Relaxed structures: Cmcm TiSi2(001) on P3121 BiPO4(10-10)

4 cells of TiSi2(001) on 2 of BiPO4(10-10), with [100] along [1-210]; the film is strained by −1.3% and −4.5% in the plane and +1.4% along its normal. The learned potential PET-MAD placed the film on the substrate, for up to three pairs of terminations. DFT then relaxed up to 6 Å on each side of the interface, with the rest of the substrate held and the rest of the film rigid, and the same atoms of each slab alone.

The interface (18 Bi, 72 O, 18 P, 56 Si and 28 Ti atoms), relaxed in r2SCAN+rVV10:
192
Lattice="0 6.9527 0 -12.8877 0 0 0 0 44.8" pbc="T T F"
O -9.734 1.684 6.863
O -3.291 1.684 6.863
O -7.732 0.03 7.154
O -1.288 0.03 7.154
P -8.6 1.018 7.845
P -2.156 1.018 7.845
Bi -11.417 1.079 8.039
Bi -4.973 1.079 8.039
O -7.661 2.149 8.403
O -1.217 2.149 8.403
O -9.681 4.657 8.899
O -3.237 4.657 8.899
O -9.539 0.53 9.027
O -3.096 0.53 9.027
O -11.636 2.926 9.13
O -5.192 2.926 9.13
Bi -7.643 3.725 9.869
Bi -1.199 3.725 9.869
P -10.609 3.914 9.871
P -4.165 3.914 9.871
O -9.613 3.067 10.748
O -3.169 3.067 10.748
O -11.534 4.789 10.737
O -5.09 4.789 10.737
O -7.265 1.936 11.232
O -0.821 1.936 11.232
O -7.555 4.829 12.087
O -1.111 4.829 12.087
O -12.072 0.257 12.167
O -5.628 0.257 12.167
P -6.444 1.528 12.475
P 0 1.528 12.475
Bi -9.666 1.666 12.715
Bi -3.222 1.666 12.715
O -11.86 2.611 12.849
O -5.416 2.611 12.849
O -9.619 6.088 12.83
O -3.176 6.088 12.83
Bi -11.814 5.143 12.964
Bi -5.37 5.143 12.964
P -8.592 5.004 13.204
P -2.148 5.004 13.204
O -9.434 3.75 13.482
O -2.99 3.75 13.482
O -7.471 1.31 13.601
O -1.028 1.31 13.601
O -7.75 5.39 14.429
O -1.306 5.39 14.429
O -9.898 1.289 14.903
O -3.454 1.289 14.903
O -11.767 6.508 15.099
O -5.323 6.508 15.099
Bi -7.518 0.144 15.85
Bi -1.074 0.144 15.85
P -10.74 0.421 15.85
P -4.296 0.421 15.85
O -9.712 6.508 16.601
O -3.268 6.508 16.601
O -11.582 1.289 16.797
O -5.138 1.289 16.797
O -7.286 5.39 17.271
O -0.842 5.39 17.271
O -7.564 1.31 18.1
O -1.12 1.31 18.1
O -12.046 3.75 18.218
O -5.602 3.75 18.218
P -6.444 5.004 18.496
P 0 5.004 18.496
Bi -9.666 5.143 18.736
Bi -3.222 5.143 18.736
O -9.619 2.611 18.851
O -3.176 2.611 18.851
O -11.86 6.088 18.87
O -5.416 6.088 18.87
Bi -11.814 1.666 18.986
Bi -5.37 1.666 18.986
P -8.574 1.543 19.232
P -2.158 1.528 19.211
O -2.975 0.273 19.525
O -9.399 0.285 19.552
O -7.49 4.796 19.61
O -1.035 4.771 19.613
O -1.276 1.947 20.418
O -7.657 1.987 20.384
O -3.324 4.703 20.939
O -9.953 4.861 20.908
O -5.34 3.144 20.953
O -11.886 3.275 21.414
Bi -7.416 3.711 21.735
P -4.351 3.958 21.86
Bi -1.299 3.341 22.017
P -10.586 3.884 21.952
O -9.548 2.81 22.26
O -3.434 2.969 22.632
O -5.218 4.854 22.696
O -11.662 0.54 22.789
O -6.994 1.936 22.938
O -1.173 1.253 23.061
O -10.837 4.758 23.23
Bi -9.829 6.665 23.527
P -12.802 0.782 23.802
P -7.041 2.059 24.431
Bi -3.521 0.499 24.584
O -0.13 6.419 24.602
O -12.394 1.933 24.745
O -8.534 2.067 24.933
O -6.421 3.352 24.945
O -6.383 0.798 24.984
Si -10.389 0.061 26.384
Si -9.248 2.164 26.486
Ti -12.685 5.786 26.47
Ti -12.574 2.216 26.632
Si -1.822 3.926 26.609
Si -8.159 5.649 26.629
Si -1.851 0.579 26.739
Si -3.964 2.291 26.718
Si -10.665 4.032 26.703
Ti -6.043 4.023 26.708
Si -3.968 5.627 26.668
Ti -6.035 0.327 26.799
Si -6.764 2.201 28.326
Si -0.194 0.479 28.446
Si -0.251 3.982 28.44
Ti -8.74 0.475 28.499
Si -4.155 0.483 28.491
Ti -8.746 3.917 28.508
Si -4.186 3.97 28.548
Si -10.678 5.712 28.484
Si -6.731 5.657 28.535
Si -10.767 2.213 28.552
Ti -2.22 2.25 28.625
Ti -2.219 5.685 28.589
Si -10.632 0.479 30.304
Ti -6.128 0.487 30.304
Si -1.716 0.478 30.332
Ti -12.583 2.219 30.339
Si -8.157 2.212 30.286
Si -4.189 2.215 30.309
Ti -6.134 3.934 30.319
Si -10.629 3.956 30.306
Si -1.73 3.975 30.348
Ti -12.558 5.706 30.305
Si -8.221 5.69 30.333
Si -4.191 5.7 30.309
Ti -8.722 0.485 32.127
Si -4.219 0.487 32.127
Si -0.2 0.475 32.127
Si -10.662 2.225 32.127
Si -6.644 2.213 32.127
Ti -2.278 2.223 32.127
Ti -8.722 3.961 32.127
Si -4.219 3.963 32.127
Si -0.2 3.951 32.127
Si -10.662 5.702 32.127
Si -6.644 5.689 32.127
Ti -2.278 5.699 32.127
Si -10.625 0.482 33.903
Ti -6.111 0.482 33.893
Si -1.761 0.483 33.902
Ti -12.555 2.22 33.893
Si -8.205 2.222 33.902
Si -4.181 2.22 33.903
Si -10.625 3.958 33.903
Ti -6.111 3.958 33.893
Si -1.761 3.96 33.902
Ti -12.555 5.696 33.893
Si -8.205 5.698 33.902
Si -4.181 5.697 33.903
Ti -8.702 0.484 35.677
Si -4.207 0.482 35.729
Si -0.209 0.482 35.706
Si -10.651 2.221 35.729
Si -6.653 2.221 35.706
Ti -2.258 2.222 35.677
Ti -8.702 3.96 35.677
Si -4.207 3.959 35.729
Si -0.209 3.959 35.706
Si -10.651 5.697 35.729
Si -6.653 5.697 35.706
Ti -2.258 5.699 35.677
Si -10.566 0.48 37.473
Ti -6.121 0.484 37.451
Ti -12.565 2.222 37.451
Si -4.122 2.218 37.473
Si -10.566 3.957 37.473
Ti -6.121 3.96 37.451
Ti -12.565 5.699 37.451
Si -4.122 5.695 37.473
Si -1.66 0.483 37.597
Si -8.104 2.221 37.597
Si -1.66 3.959 37.597
Si -8.104 5.697 37.597

The strained slab of Cmcm TiSi2(001) alone (56 Si and 28 Ti atoms), relaxed in r2SCAN+rVV10:
84
Lattice="0 6.9527 0 -12.8877 0 0 0 0 24" pbc="T T F"
Si -1.032 0.875 6.508
Si -7.475 2.613 6.508
Si -1.032 4.351 6.508
Si -7.475 6.09 6.508
Si -9.921 0.876 6.597
Ti -5.485 0.875 6.639
Ti -11.929 2.613 6.639
Si -3.477 2.614 6.597
Si -9.921 4.352 6.597
Ti -5.485 4.351 6.639
Ti -11.929 6.089 6.639
Si -3.477 6.09 6.597
Si -3.553 0.876 8.332
Si -9.997 2.614 8.332
Si -3.553 4.352 8.332
Si -9.997 6.09 8.332
Si -12.454 0.875 8.379
Ti -8.044 0.875 8.411
Si -6.011 2.613 8.379
Ti -1.6 2.613 8.411
Si -12.454 4.351 8.379
Ti -8.044 4.352 8.411
Si -6.011 6.089 8.379
Ti -1.6 6.09 8.411
Si -9.978 0.876 10.182
Ti -5.471 0.874 10.201
Si -1.095 0.876 10.202
Ti -11.914 2.612 10.201
Si -7.539 2.614 10.202
Si -3.535 2.614 10.182
Ti -5.471 4.35 10.201
Si -9.978 4.353 10.182
Si -1.095 4.352 10.202
Ti -11.914 6.088 10.201
Si -7.539 6.09 10.202
Si -3.535 6.091 10.182
Si -12.439 0.868 12.002
Ti -8.072 0.878 12.002
Si -3.569 0.88 12.002
Si -10.013 2.618 12.002
Si -5.995 2.606 12.002
Ti -1.629 2.616 12.002
Si -12.439 4.344 12.002
Ti -8.072 4.354 12.002
Si -3.569 4.356 12.002
Si -10.013 6.095 12.002
Si -5.995 6.082 12.002
Ti -1.629 6.092 12.002
Si -9.976 0.875 13.778
Ti -5.462 0.875 13.767
Si -1.111 0.876 13.777
Ti -11.906 2.613 13.767
Si -7.555 2.615 13.777
Si -3.532 2.613 13.778
Si -9.976 4.351 13.778
Ti -5.462 4.351 13.767
Si -1.111 4.353 13.777
Ti -11.906 6.089 13.767
Si -7.555 6.091 13.777
Si -3.532 6.09 13.778
Si -12.447 0.875 15.581
Ti -8.053 0.877 15.551
Si -3.557 0.875 15.603
Si -10.001 2.614 15.603
Si -6.003 2.614 15.581
Ti -1.609 2.615 15.551
Si -12.447 4.352 15.581
Ti -8.053 4.353 15.551
Si -3.557 4.352 15.603
Si -10.001 6.09 15.603
Si -6.003 6.09 15.581
Ti -1.609 6.092 15.551
Si -9.917 0.873 17.348
Ti -5.471 0.877 17.326
Ti -11.915 2.615 17.326
Si -3.473 2.611 17.348
Si -9.917 4.349 17.348
Ti -5.471 4.353 17.326
Ti -11.915 6.092 17.326
Si -3.473 6.088 17.348
Si -1.01 0.876 17.471
Si -7.454 2.614 17.471
Si -1.01 4.352 17.471
Si -7.454 6.09 17.471
